Relaxed point defects in In2Sn3S7 (P21/m)

Each is one defect in a periodic cell, named by the atoms that it adds and removes. Nearby atoms may have rearranged, and its site needn't be the most stable one. Unless it was free, the lattice is the bulk crystal's, which may come from another functional.

One S vacancy (In12S41Sn18, charge +2), loosely relaxed in r2SCAN:
71
Lattice="0 -11.3729 0 -11.5295 0 -0.0016 3.5779 0 -12.7444" pbc="T T T"
Sn -0.1 -4.725 -12.619
Sn -0.151 -8.589 -12.435
Sn -0.14 -0.851 -12.438
S -6.611 -8.588 -12.021
S -6.628 -4.741 -11.979
S -6.621 -0.898 -12.026
S -1.406 -6.674 -11.177
In -8.225 -6.646 -11.191
In -8.231 -2.836 -11.195
S -1.406 -2.778 -11.214
S -1.59 -10.421 -10.986
In -7.994 -10.431 -10.899
S 1.751 -8.605 -10.481
S 1.642 -4.736 -10.486
S 1.744 -0.884 -10.472
S -4.21 -8.538 -9.336
S -4.136 -4.738 -9.34
S -4.21 -0.936 -9.33
Sn -1.073 -4.741 -9.081
Sn -1.481 -8.536 -8.998
Sn -1.465 -0.942 -9.007
S -7.348 -6.652 -8.603
S -7.35 -2.833 -8.599
S -7.326 -10.425 -8.454
In -9.073 -8.507 -7.81
Sn -4.875 -6.602 -7.809
In -8.965 -4.738 -7.818
Sn -4.871 -2.872 -7.806
In -9.067 -0.971 -7.8
Sn -4.843 -10.422 -7.73
S 0.734 -6.589 -7.576
S 0.738 -2.88 -7.555
S 0.739 -10.426 -7.527
S -2.493 -10.422 -6.714
S -2.523 -6.618 -6.702
S -2.518 -2.853 -6.702
S -5.459 -4.736 -6.058
S -5.419 -8.523 -6.001
S -5.417 -0.947 -6
S -8.739 -8.508 -5.27
S -8.708 -4.746 -5.286
S -8.733 -0.97 -5.258
In 1.08 -10.425 -4.988
In 1.057 -6.61 -5.031
In 1.067 -2.872 -5.01
Sn -3.072 -8.488 -4.939
Sn -3.115 -4.735 -4.938
Sn -3.071 -0.986 -4.936
S -0.605 -8.509 -4.192
S -0.613 -4.741 -4.18
S -0.606 -0.959 -4.187
Sn -6.393 -10.422 -3.617
Sn -6.634 -6.646 -3.607
Sn -6.635 -2.83 -3.61
S -3.675 -10.42 -3.354
S -3.791 -6.623 -3.388
S -3.794 -2.849 -3.387
S -9.853 -10.427 -2.287
S -9.548 -6.556 -2.344
S -9.55 -2.927 -2.343
In 0.382 -8.34 -1.678
In 0.376 -1.142 -1.68
S -6.488 -8.527 -1.615
S -6.442 -4.742 -1.557
In 0.193 -4.744 -1.597
S -6.483 -0.956 -1.63
S -1.37 -6.724 -0.84
S -1.374 -2.767 -0.847
Sn -7.981 -10.426 -0.232
Sn -7.883 -6.604 -0.173
Sn -7.862 -2.879 -0.172

One S vacancy (In12S41Sn18, charge -2), relaxed in r2SCAN:
71
Lattice="0 -11.3729 0 -11.5295 0 -0.0016 3.5779 0 -12.7444" pbc="T T T"
Sn 0.328 -8.506 -12.73
Sn 0.203 -1.067 -12.601
S -6.683 -4.747 -11.964
S -6.537 -0.946 -11.956
S -6.542 -8.486 -11.919
S -1.405 -2.848 -11.41
S -1.502 -6.58 -11.28
In -8.111 -10.405 -11.171
In -8.262 -6.641 -11.136
In -8.212 -2.841 -11.137
S 1.65 -8.608 -10.475
S 1.608 -4.719 -10.486
S 1.727 -0.894 -10.437
S -4.132 -4.619 -9.453
S -4.165 -8.701 -9.412
Sn -1.407 -4.71 -9.391
S -4.257 -0.941 -9.323
Sn -1.577 -8.462 -8.689
S -7.393 -10.437 -8.559
S -7.492 -6.667 -8.638
S -7.371 -2.849 -8.592
Sn -1.603 -0.91 -8.578
In -9.122 -4.753 -7.892
Sn -4.937 -10.415 -7.758
In -9.08 -8.505 -7.785
Sn -4.868 -6.628 -7.819
Sn -4.871 -2.877 -7.787
In -9.058 -0.965 -7.788
S 0.713 -10.426 -7.491
S 0.676 -6.657 -7.481
S 0.695 -2.794 -7.487
S -2.324 -6.893 -6.764
S -2.459 -2.634 -6.791
S -2.514 -10.483 -6.724
S -5.619 -4.526 -6.002
S -5.473 -0.925 -6.014
S -5.523 -8.691 -5.909
S -8.732 -4.751 -5.338
S -8.722 -0.943 -5.251
S -8.733 -8.535 -5.244
In 1.056 -10.412 -4.965
Sn -3.149 -8.479 -4.894
In 1.055 -6.609 -4.921
Sn -3.119 -4.747 -4.871
In 1.095 -2.869 -4.926
Sn -3.11 -0.951 -4.906
S -0.603 -8.522 -4.123
S -0.599 -0.927 -4.146
S -0.512 -4.708 -3.989
Sn -6.474 -2.882 -3.858
Sn -6.52 -10.451 -3.728
Sn -6.542 -6.702 -3.652
S -3.761 -10.423 -3.364
S -3.832 -2.702 -3.282
S -3.873 -6.731 -3.247
S -9.591 -10.436 -2.289
S -9.567 -6.652 -2.286
S -9.595 -2.8 -2.293
S -6.424 -4.761 -1.706
S -6.502 -8.536 -1.629
In 0.351 -8.516 -1.555
In 0.397 -4.73 -1.597
In 0.295 -0.951 -1.57
S -6.492 -0.911 -1.521
S -1.306 -10.376 -0.821
S -1.425 -6.734 -0.789
S -1.45 -2.724 -0.763
Sn -7.921 -10.462 -0.23
Sn -7.729 -6.658 -0.175
Sn -7.732 -2.82 -0.245
Sn -3.82 -4.774 -0.011

One Sn vacancy (In12S42Sn17, charge -4), relaxed in r2SCAN:
71
Lattice="0 -11.3729 0 -11.5295 0 -0.0016 3.5779 0 -12.7444" pbc="T T T"
Sn -0.13 -0.938 -12.582
Sn -0.137 -8.531 -12.518
Sn -0.036 -4.74 -12.465
S -6.612 -8.541 -11.974
S -6.618 -0.96 -11.968
S -6.643 -4.744 -11.885
S -1.49 -10.433 -11.287
In -8.222 -10.437 -11.202
In -8.234 -6.65 -11.21
In -8.246 -2.839 -11.208
S -1.477 -2.865 -11.055
S -1.496 -6.612 -11.029
S 1.687 -8.541 -10.418
S 1.648 -4.744 -10.411
S 1.666 -0.946 -10.43
S -4.228 -8.533 -9.456
S -4.213 -0.914 -9.453
S -4.158 -4.729 -9.436
Sn -1.54 -8.505 -8.989
Sn -1.424 -4.732 -9.018
Sn -1.487 -0.953 -9.047
S -7.36 -10.432 -8.601
S -7.36 -6.648 -8.621
S -7.357 -2.83 -8.627
Sn -4.891 -10.413 -7.831
In -9.065 -8.531 -7.79
Sn -4.867 -6.611 -7.826
In -8.991 -4.74 -7.763
Sn -4.856 -2.842 -7.829
In -9.06 -0.956 -7.787
S 0.744 -10.432 -7.459
S 0.765 -6.619 -7.467
S 0.763 -2.863 -7.472
S -2.475 -6.8 -6.911
S -2.478 -2.644 -6.91
S -2.511 -10.413 -6.809
S -5.511 -4.731 -6.214
S -5.438 -8.515 -6.141
S -5.445 -0.94 -6.145
S -8.658 -8.534 -5.255
S -8.588 -4.744 -5.259
S -8.655 -0.957 -5.249
Sn -3.1 -8.56 -4.985
Sn -3.101 -0.918 -4.986
In 1.166 -10.432 -4.914
In 1.192 -6.615 -4.906
Sn -3.059 -4.731 -4.905
In 1.189 -2.874 -4.907
S -0.585 -8.514 -4.205
S -0.584 -0.967 -4.201
S -0.39 -4.746 -4.066
S -3.79 -10.427 -3.537
Sn -6.508 -6.807 -3.506
Sn -6.506 -2.675 -3.512
S -3.828 -6.822 -3.344
S -3.819 -2.649 -3.33
S -9.725 -10.437 -2.313
S -9.561 -6.683 -2.245
S -9.571 -2.811 -2.245
In 0.194 -8.524 -1.588
In 0.337 -4.752 -1.556
S -6.419 -4.748 -1.612
In 0.187 -0.97 -1.58
S -6.461 -8.451 -1.409
S -6.471 -1.057 -1.421
S -1.462 -10.431 -0.803
S -1.385 -6.606 -0.838
S -1.399 -2.898 -0.833
Sn -7.856 -10.434 -0.325
Sn -7.841 -6.641 -0.127
Sn -7.845 -2.857 -0.13

One Sn vacancy (In12S42Sn17, charge -5, atomic moments summing to 0.7 μB), loosely relaxed in r2SCAN:
71
Lattice="0 -11.3729 0 -11.5295 0 -0.0016 3.5779 0 -12.7444" pbc="T T T"
Sn -0.269 -0.963 -12.567
Sn -0.253 -8.512 -12.502
Sn -0.184 -4.751 -12.428
S -6.553 -8.53 -11.978
S -6.575 -0.973 -11.98
S -6.609 -4.742 -11.902
S -1.525 -10.428 -11.301
In -8.238 -6.646 -11.261
In -8.255 -2.842 -11.258
In -8.212 -10.443 -11.248
S -1.506 -2.864 -11.162
S -1.509 -6.62 -11.033
S 1.699 -0.946 -10.452
S 1.722 -8.546 -10.447
S 1.673 -4.745 -10.442
S -4.22 -8.539 -9.491
S -4.201 -4.709 -9.469
S -4.232 -0.911 -9.472
Sn -1.552 -4.747 -8.85
Sn -1.578 -0.932 -8.851
Sn -1.593 -8.493 -8.844
S -7.349 -10.442 -8.62
S -7.355 -6.633 -8.645
S -7.354 -2.838 -8.637
Sn -4.883 -6.624 -7.86
Sn -4.894 -10.397 -7.841
In -9.06 -8.534 -7.85
In -9.03 -4.738 -7.826
Sn -4.885 -2.828 -7.843
In -9.081 -0.962 -7.846
S 0.743 -10.43 -7.451
S 0.747 -6.63 -7.471
S 0.742 -2.863 -7.455
S -2.451 -6.67 -7.059
S -2.492 -10.476 -6.903
S -2.482 -2.694 -6.939
S -5.442 -8.494 -6.177
S -5.476 -4.733 -6.224
S -5.43 -0.942 -6.151
S -8.61 -8.528 -5.316
S -8.571 -4.751 -5.309
S -8.634 -0.964 -5.297
In 1.214 -10.421 -4.911
In 1.225 -6.637 -4.914
In 1.211 -2.875 -4.908
Sn -3.122 -0.917 -4.918
Sn -3.145 -8.557 -4.828
Sn -3.086 -4.753 -4.84
S -0.486 -8.523 -4.162
S -0.566 -0.961 -4.217
S -0.367 -4.761 -4.084
Sn -6.599 -2.695 -3.472
S -3.872 -10.481 -3.436
Sn -6.597 -6.77 -3.449
S -3.837 -2.698 -3.321
S -3.893 -6.729 -3.241
S -9.622 -10.455 -2.31
S -9.503 -2.808 -2.264
S -9.461 -6.675 -2.241
In 0.27 -8.543 -1.601
In 0.373 -4.753 -1.576
S -6.416 -4.729 -1.575
In 0.232 -0.962 -1.598
S -6.44 -8.437 -1.37
S -6.445 -1.057 -1.399
S -1.298 -6.628 -0.897
S -1.329 -2.89 -0.893
S -1.375 -10.425 -0.847
Sn -7.855 -10.433 -0.287
Sn -7.862 -6.639 -0.059
Sn -7.816 -2.852 -0.058

One interstitial S atom (In12S43Sn18, charge -2), relaxed in r2SCAN:
73
Lattice="0 -11.3729 0 -11.5295 0 -0.0016 3.5779 0 -12.7444" pbc="T T T"
Sn -4.585 -2.902 -12.668
Sn -4.321 -10.432 -12.631
Sn -0.063 -8.776 -12.425
S -0.335 -2.785 -12.172
S -6.407 -1.021 -11.971
S -6.516 -8.554 -11.872
S -6.539 -4.755 -11.889
S -1.332 -6.489 -11.537
In -8.161 -10.424 -11.155
In -8.272 -2.889 -11.173
In -8.223 -6.656 -11.135
S -1.622 -10.275 -10.912
S -1.918 -2.872 -10.874
S 1.719 -8.556 -10.397
S 1.843 -0.926 -10.39
S 1.741 -4.777 -10.317
S -4.198 -8.402 -9.331
Sn -1.169 -4.965 -9.333
S -4.086 -4.684 -9.286
S -4.163 -0.852 -9.34
Sn -1.571 -8.537 -8.962
Sn -1.429 -0.902 -9.002
S -7.278 -10.402 -8.553
S -7.265 -6.663 -8.562
S -7.242 -2.83 -8.574
In -9.004 -0.975 -7.891
Sn -4.861 -10.349 -7.756
In -8.973 -8.534 -7.774
In -8.93 -4.749 -7.841
Sn -4.823 -6.519 -7.7
Sn -4.817 -2.783 -7.72
S 0.798 -10.417 -7.494
S 0.78 -2.878 -7.529
S 0.885 -6.647 -7.343
S -2.445 -10.274 -6.823
S -2.471 -2.599 -6.712
S -2.457 -6.562 -6.638
S -5.487 -4.668 -6.064
S -5.392 -8.466 -6.035
S -5.411 -0.841 -6.045
S -8.708 -0.994 -5.258
S -8.621 -8.636 -5.195
S -8.587 -4.672 -5.24
In 1.023 -10.431 -4.976
Sn -2.998 -8.457 -5.007
In 1.022 -2.91 -5.027
Sn -3.098 -0.922 -4.909
In 1.257 -6.647 -4.829
Sn -3.065 -4.678 -4.764
S -0.542 -0.976 -4.163
S -0.521 -8.503 -4.121
S -0.387 -4.818 -4.051
Sn -7.05 -2.891 -3.666
Sn -6.356 -6.757 -3.572
Sn -7.058 -10.417 -3.502
S -3.629 -10.345 -3.509
S -3.739 -6.847 -3.229
S -3.845 -2.41 -3.073
S -9.475 -10.451 -2.286
S -9.422 -2.894 -2.286
S -9.487 -6.685 -2.231
S -6.456 -4.828 -1.682
In 0.377 -0.997 -1.594
S -6.449 -8.595 -1.521
In 0.354 -8.539 -1.525
In 0.347 -4.821 -1.541
S -6.698 -0.947 -1.42
Sn -4.104 -0.674 -1.124
S -1.188 -2.873 -0.865
S -1.156 -10.479 -0.834
S -1.271 -6.698 -0.777
Sn -3.893 -5.066 -0.795
Sn -7.764 -6.698 -0.132

One interstitial Sn atom (In12S42Sn19, charge +4), loosely relaxed in r2SCAN:
73
Lattice="0 -11.3729 0 -11.5295 0 -0.0016 3.5779 0 -12.7444" pbc="T T T"
Sn -0.48 -8.538 -12.65
Sn -4.365 -6.638 -12.708
Sn -0.381 -4.73 -12.602
S -6.475 -8.664 -12.028
S -6.493 -4.639 -12.029
S -6.711 -0.947 -11.959
Sn -3.13 -0.959 -11.566
In -8.264 -10.415 -11.173
In -8.357 -6.644 -11.162
In -8.26 -2.855 -11.182
S -1.345 -10.512 -11.048
S -1.561 -6.633 -11.028
S -1.339 -2.745 -11.036
S 1.69 -8.569 -10.469
S 1.685 -4.704 -10.483
S 1.635 -0.947 -10.453
S -4.176 -8.539 -9.395
S -4.165 -4.718 -9.412
S -4.165 -0.949 -9.248
Sn -1.497 -8.529 -9.011
Sn -1.49 -4.776 -8.977
Sn -0.569 -0.958 -8.877
S -7.286 -6.635 -8.72
S -7.29 -10.408 -8.591
S -7.298 -2.868 -8.6
In -8.996 -8.485 -7.961
In -8.986 -4.79 -7.938
Sn -4.834 -6.616 -7.83
Sn -4.862 -2.919 -7.755
Sn -4.865 -10.345 -7.747
S 0.701 -6.626 -7.729
In -8.707 -0.951 -7.589
S 0.902 -10.481 -7.503
S 0.895 -2.8 -7.507
S -2.478 -6.618 -6.818
S -2.511 -10.386 -6.686
S -2.512 -2.87 -6.668
S -5.449 -8.461 -6.09
S -5.462 -4.783 -6.089
S -5.428 -0.946 -6.082
S -8.794 -8.433 -5.356
S -8.793 -4.853 -5.336
In 0.8 -6.641 -5.24
S -8.661 -0.966 -5.084
In 1.078 -10.467 -4.978
Sn -3.111 -8.503 -4.962
In 1.06 -2.813 -4.976
Sn -3.114 -0.939 -4.967
Sn -3.127 -4.749 -4.949
S -0.582 -8.565 -4.223
S -0.588 -4.705 -4.224
S -0.624 -0.946 -4.185
Sn -7.411 -6.652 -3.942
Sn -6.456 -10.373 -3.453
S -3.758 -10.389 -3.384
S -3.646 -6.634 -3.435
Sn -6.492 -2.887 -3.442
S -3.765 -2.85 -3.386
S -9.693 -10.459 -2.314
S -9.488 -6.652 -2.254
S -9.692 -2.816 -2.297
S -6.385 -0.932 -1.772
In 0.245 -8.517 -1.664
In 0.255 -4.774 -1.678
In 0.115 -0.952 -1.606
S -6.589 -8.722 -1.163
S -6.607 -4.59 -1.191
S -1.443 -10.414 -0.807
S -1.24 -6.639 -0.813
S -1.444 -2.867 -0.812
Sn -8.336 -10.296 -0.191
Sn -8.312 -3.016 -0.188
Sn -3.256 -0.951 -0.049

One interstitial Sn atom (In12S42Sn19, charge +2), loosely relaxed in r2SCAN:
73
Lattice="0 -11.3729 0 -11.5295 0 -0.0016 3.5779 0 -12.7444" pbc="T T T"
Sn 0.263 -0.932 -12.739
Sn -0.065 -8.509 -12.545
Sn -0.161 -4.775 -12.521
S -6.536 -4.738 -12.051
S -6.593 -8.546 -12.002
S -6.678 -0.944 -11.922
Sn -3.154 -1.043 -11.518
In -8.209 -10.402 -11.15
In -8.229 -6.69 -11.203
In -8.198 -2.861 -11.164
S -1.353 -10.396 -11.113
S -1.533 -6.617 -11.041
S -1.318 -2.888 -10.989
S 1.751 -4.758 -10.476
S 1.675 -8.542 -10.445
S 1.634 -0.95 -10.426
S -4.218 -8.544 -9.379
S -4.227 -4.722 -9.373
S -4.269 -0.966 -9.165
Sn -1.468 -8.547 -9.102
Sn -1.527 -4.76 -9.019
Sn -0.635 -0.925 -8.946
S -7.312 -6.639 -8.651
S -7.328 -10.394 -8.566
S -7.334 -2.88 -8.577
In -9.029 -4.786 -7.865
In -8.993 -8.478 -7.813
Sn -4.858 -6.633 -7.805
Sn -4.874 -10.35 -7.718
Sn -4.896 -2.921 -7.697
S 0.721 -6.647 -7.598
In -8.787 -0.951 -7.634
S 0.84 -10.467 -7.508
S 0.809 -2.783 -7.539
S -2.524 -10.398 -6.665
S -2.513 -6.635 -6.733
S -2.537 -2.881 -6.652
S -5.472 -8.482 -6.048
S -5.489 -4.779 -6.047
S -5.479 -0.946 -5.97
S -8.757 -8.494 -5.263
S -8.786 -4.744 -5.311
In 0.975 -6.628 -5.065
S -8.714 -0.961 -5.131
In 1.054 -10.425 -4.959
In 1.025 -2.834 -4.989
Sn -3.099 -0.951 -4.957
Sn -3.106 -8.488 -4.94
Sn -3.148 -4.755 -4.92
S -0.629 -8.516 -4.188
S -0.641 -4.73 -4.199
S -0.635 -0.945 -4.171
Sn -6.399 -10.428 -3.759
Sn -7.03 -6.599 -3.613
Sn -6.526 -2.787 -3.614
S -3.736 -10.4 -3.385
S -3.822 -6.627 -3.412
S -3.793 -2.835 -3.362
S -9.809 -10.428 -2.355
S -9.594 -6.64 -2.319
S -9.736 -2.846 -2.331
S -6.469 -0.844 -1.838
S -6.502 -8.51 -1.692
In 0.18 -4.78 -1.668
In 0.193 -8.481 -1.621
In 0.158 -0.967 -1.556
S -6.584 -4.754 -1.491
S -1.491 -10.435 -0.754
S -1.387 -6.628 -0.833
S -1.447 -2.85 -0.773
Sn -8.038 -10.254 -0.506
Sn -8.245 -3.173 -0.28
Sn -7.89 -6.715 -0.091

One interstitial Sn atom (In12S42Sn19, charge +3, atomic moments summing to 0.7 μB), loosely relaxed in r2SCAN:
73
Lattice="0 -11.3729 0 -11.5295 0 -0.0016 3.5779 0 -12.7444" pbc="T T T"
Sn 0.25 -0.943 -12.715
Sn -0.099 -8.507 -12.513
Sn -0.098 -4.785 -12.515
S -6.506 -4.687 -12.059
S -6.519 -8.577 -12.045
S -6.697 -0.946 -11.946
Sn -3.157 -1.004 -11.497
In -8.202 -10.413 -11.158
In -8.187 -6.676 -11.197
In -8.205 -2.852 -11.163
S -1.355 -10.448 -11.055
S -1.511 -6.628 -11.009
S -1.329 -2.833 -11.025
S 1.723 -8.541 -10.463
S 1.76 -4.755 -10.48
S 1.639 -0.948 -10.417
S -4.209 -8.534 -9.386
S -4.209 -4.726 -9.389
S -4.249 -0.954 -9.19
Sn -1.5 -8.527 -9.036
Sn -1.515 -4.768 -9.012
Sn -0.636 -0.944 -8.922
S -7.296 -6.635 -8.668
S -7.313 -10.395 -8.579
S -7.318 -2.879 -8.581
In -8.992 -4.785 -7.851
In -8.986 -8.48 -7.842
Sn -4.845 -6.625 -7.805
Sn -4.872 -10.335 -7.721
Sn -4.879 -2.931 -7.72
S 0.735 -6.632 -7.629
In -8.768 -0.948 -7.633
S 0.853 -10.465 -7.523
S 0.846 -2.8 -7.522
S -2.493 -6.632 -6.764
S -2.52 -10.388 -6.673
S -2.531 -2.874 -6.658
S -5.467 -8.473 -6.057
S -5.471 -4.776 -6.052
S -5.465 -0.938 -6.012
S -8.772 -8.482 -5.273
S -8.77 -4.784 -5.278
In 0.924 -6.634 -5.105
S -8.702 -0.951 -5.129
In 1.044 -10.439 -4.986
In 1.048 -2.833 -4.982
Sn -3.105 -0.942 -4.963
Sn -3.116 -8.492 -4.937
Sn -3.134 -4.757 -4.924
S -0.626 -8.533 -4.197
S -0.627 -4.721 -4.204
S -0.642 -0.948 -4.176
Sn -6.417 -10.43 -3.736
Sn -7.226 -6.62 -3.595
Sn -6.49 -2.825 -3.633
S -3.748 -10.399 -3.382
S -3.764 -6.63 -3.416
S -3.781 -2.835 -3.373
S -9.812 -10.448 -2.364
S -9.602 -6.639 -2.288
S -9.768 -2.821 -2.336
S -6.497 -0.876 -1.845
In 0.177 -4.759 -1.664
In 0.178 -8.507 -1.639
In 0.099 -0.959 -1.568
S -6.597 -8.555 -1.546
S -6.621 -4.713 -1.514
S -1.487 -10.414 -0.758
S -1.347 -6.628 -0.806
S -1.48 -2.865 -0.768
Sn -8.113 -10.318 -0.497
Sn -8.222 -3.105 -0.34
Sn -7.947 -6.702 -0.015

One interstitial In atom (In13S42Sn18, charge +3), loosely relaxed in r2SCAN:
73
Lattice="0 -11.3729 0 -11.5295 0 -0.0016 3.5779 0 -12.7444" pbc="T T T"
Sn -4.412 -10.371 -12.667
Sn -4.403 -6.677 -12.664
Sn -0.347 -8.517 -12.544
S -6.433 -8.528 -11.955
S -6.838 -4.629 -11.84
S -6.828 -1.06 -11.837
S -1.405 -2.83 -11.523
In 2.817 -2.839 -11.351
In -8.239 -10.377 -11.16
In -8.245 -6.679 -11.157
S -1.523 -10.422 -11.054
S -1.527 -6.625 -11.036
In -5.31 -2.853 -10.765
S 1.704 -8.528 -10.437
S 1.528 -4.8 -10.445
S 1.531 -0.882 -10.448
S -4.194 -8.532 -9.369
Sn -0.844 -4.758 -9.188
S -4.119 -4.612 -9.243
S -4.128 -1.087 -9.24
Sn -0.85 -0.943 -9.213
Sn -1.513 -8.542 -9.065
S -7.315 -10.42 -8.596
S -7.322 -6.644 -8.594
S -7.209 -2.844 -8.537
In -9.061 -8.529 -7.905
Sn -4.871 -10.397 -7.75
Sn -4.876 -6.662 -7.753
In -8.836 -4.731 -7.727
In -8.843 -0.949 -7.744
S 0.772 -10.507 -7.604
S 0.774 -6.544 -7.591
Sn -4.757 -2.85 -7.504
S 0.954 -2.838 -7.402
S -2.513 -10.43 -6.747
S -2.524 -6.637 -6.729
S -2.425 -2.845 -6.547
S -5.474 -8.528 -6.069
S -5.422 -4.77 -5.954
S -5.418 -0.925 -5.953
S -8.812 -8.542 -5.321
S -8.666 -4.858 -5.161
S -8.677 -0.833 -5.168
In 0.903 -10.427 -5.086
In 0.929 -6.638 -5.066
Sn -3.149 -8.54 -4.918
Sn -3.049 -4.794 -4.903
Sn -3.038 -0.891 -4.905
In 1.189 -2.853 -4.847
S -0.591 -8.526 -4.186
S -0.548 -4.726 -4.176
S -0.544 -0.97 -4.172
Sn -6.304 -2.84 -3.835
Sn -7.227 -10.432 -3.608
Sn -7.189 -6.646 -3.569
S -3.702 -10.417 -3.385
S -3.709 -6.655 -3.393
S -3.738 -2.837 -3.373
S -9.503 -10.463 -2.214
S -9.504 -6.602 -2.217
S -9.651 -2.845 -2.247
S -6.37 -4.709 -1.759
S -6.377 -0.994 -1.763
In 0.338 -8.53 -1.598
In 0.206 -4.726 -1.623
In 0.209 -0.965 -1.617
S -6.625 -8.523 -1.15
S -1.574 -2.842 -0.971
S -1.226 -10.409 -0.819
S -1.23 -6.651 -0.82
Sn -7.521 -2.851 -0.567
Sn -3.766 -4.786 -0.074
Sn -3.779 -0.89 -0.106

One interstitial In atom (In13S42Sn18, charge +1), loosely relaxed in r2SCAN:
73
Lattice="0 -11.3729 0 -11.5295 0 -0.0016 3.5779 0 -12.7444" pbc="T T T"
Sn -0.164 -8.532 -12.542
S -6.581 -8.538 -11.891
S -6.791 -4.663 -11.814
S -6.787 -1.021 -11.808
S -1.375 -2.844 -11.305
S -1.517 -6.623 -11.161
In 2.959 -2.824 -11.152
S -1.56 -10.375 -11.123
In -8.288 -10.339 -11.116
In -8.24 -6.721 -11.106
In -5.075 -2.908 -10.995
S 1.563 -8.497 -10.41
S 1.531 -4.804 -10.41
S 1.461 -0.877 -10.446
S -4.18 -8.403 -9.429
S -4.206 -1.159 -9.386
Sn -1.511 -8.51 -9.178
S -4.176 -4.669 -9.224
Sn -0.885 -4.743 -9.222
Sn -0.947 -0.955 -9.233
S -7.49 -10.376 -8.632
S -7.366 -2.84 -8.561
S -7.378 -6.661 -8.535
Sn -4.88 -10.38 -7.848
In -9.16 -8.557 -7.808
Sn -4.901 -6.674 -7.787
In -8.939 -4.727 -7.713
In -8.944 -0.918 -7.71
Sn -4.786 -2.824 -7.623
S 0.741 -6.569 -7.456
S 0.787 -2.822 -7.494
S 0.705 -10.507 -7.446
S -2.566 -6.599 -6.664
S -2.471 -2.838 -6.578
S -2.441 -10.423 -6.52
S -5.458 -4.704 -5.955
S -5.472 -8.468 -5.929
S -5.462 -1.053 -5.84
S -8.75 -8.548 -5.26
S -8.701 -4.733 -5.19
S -8.695 -0.954 -5.177
In 1.027 -10.423 -4.898
Sn -3.072 -8.541 -4.918
In 1.075 -6.641 -4.893
Sn -3.053 -4.744 -4.896
In 1.068 -2.843 -4.938
Sn -3.047 -0.927 -4.865
S -0.609 -8.507 -4.097
S -0.597 -4.731 -4.132
Sn -6.411 -2.84 -4.122
S -0.59 -0.961 -4.085
Sn -6.559 -10.412 -3.849
Sn -6.517 -6.711 -3.78
S -3.815 -10.408 -3.315
S -3.765 -6.638 -3.336
S -3.781 -2.871 -3.325
S -9.64 -10.443 -2.27
S -9.635 -6.611 -2.267
S -9.708 -2.855 -2.274
S -6.392 -0.901 -1.698
S -6.517 -8.544 -1.583
S -6.338 -4.861 -1.619
In 0.195 -4.769 -1.55
In 0.28 -8.522 -1.514
In 0.22 -0.918 -1.509
S -1.371 -10.415 -0.758
Sn -7.586 -2.886 -0.842
S -1.505 -2.825 -0.828
S -1.358 -6.629 -0.742
Sn -7.856 -10.43 -0.246
Sn -7.83 -6.66 -0.207
Sn -3.683 -4.759 -0.004
Sn -3.628 -0.948 0

One interstitial In atom (In13S42Sn18, charge +2, atomic moments summing to 0.7 μB), loosely relaxed in r2SCAN:
73
Lattice="0 -11.3729 0 -11.5295 0 -0.0016 3.5779 0 -12.7444" pbc="T T T"
Sn -4.382 -10.379 -12.698
Sn -4.355 -6.654 -12.715
Sn -0.299 -8.525 -12.538
S -6.45 -8.534 -11.948
S -6.802 -4.633 -11.838
S -6.796 -1.055 -11.834
S -1.387 -2.833 -11.498
In 2.89 -2.837 -11.258
In -8.24 -10.377 -11.155
S -1.532 -10.403 -11.061
In -8.229 -6.679 -11.144
S -1.519 -6.626 -11.064
In -5.168 -2.874 -10.865
S 1.675 -8.518 -10.46
S 1.497 -0.881 -10.471
S 1.523 -4.799 -10.445
S -4.182 -8.485 -9.393
S -4.159 -1.114 -9.289
Sn -0.848 -4.76 -9.196
S -4.138 -4.644 -9.228
Sn -0.882 -0.946 -9.219
Sn -1.531 -8.532 -9.082
S -7.381 -10.397 -8.624
S -7.343 -6.654 -8.589
S -7.276 -2.844 -8.571
In -9.1 -8.535 -7.909
Sn -4.864 -10.371 -7.768
Sn -4.868 -6.672 -7.749
In -8.86 -4.729 -7.736
In -8.864 -0.939 -7.75
S 0.742 -10.518 -7.591
S 0.756 -6.54 -7.569
Sn -4.76 -2.84 -7.541
S 0.912 -2.83 -7.42
S -2.519 -6.629 -6.681
S -2.483 -10.416 -6.646
S -2.434 -2.848 -6.537
S -5.485 -8.5 -6.046
S -5.433 -4.741 -5.955
S -5.433 -0.994 -5.902
S -8.83 -8.552 -5.329
S -8.678 -4.84 -5.176
S -8.695 -0.847 -5.177
In 0.883 -10.424 -5.074
In 0.942 -6.637 -5.036
Sn -3.157 -8.538 -4.896
Sn -3.062 -4.791 -4.889
In 1.157 -2.855 -4.87
Sn -3.058 -0.898 -4.878
S -0.56 -4.726 -4.15
S -0.593 -8.518 -4.147
S -0.554 -0.97 -4.137
Sn -6.296 -2.814 -3.956
Sn -7.216 -10.434 -3.618
Sn -7.106 -6.654 -3.574
S -3.743 -10.416 -3.361
S -3.752 -6.644 -3.368
S -3.745 -2.856 -3.334
S -9.661 -2.851 -2.266
S -9.498 -10.464 -2.227
S -9.499 -6.606 -2.247
S -6.371 -0.962 -1.771
S -6.356 -4.784 -1.713
In 0.353 -8.523 -1.586
In 0.223 -4.742 -1.598
In 0.225 -0.957 -1.578
S -6.619 -8.522 -1.228
S -1.53 -2.839 -0.905
S -1.231 -10.4 -0.816
S -1.234 -6.653 -0.806
Sn -7.525 -2.855 -0.685
Sn -3.741 -4.772 -0.068
Sn -3.706 -0.922 -0.081
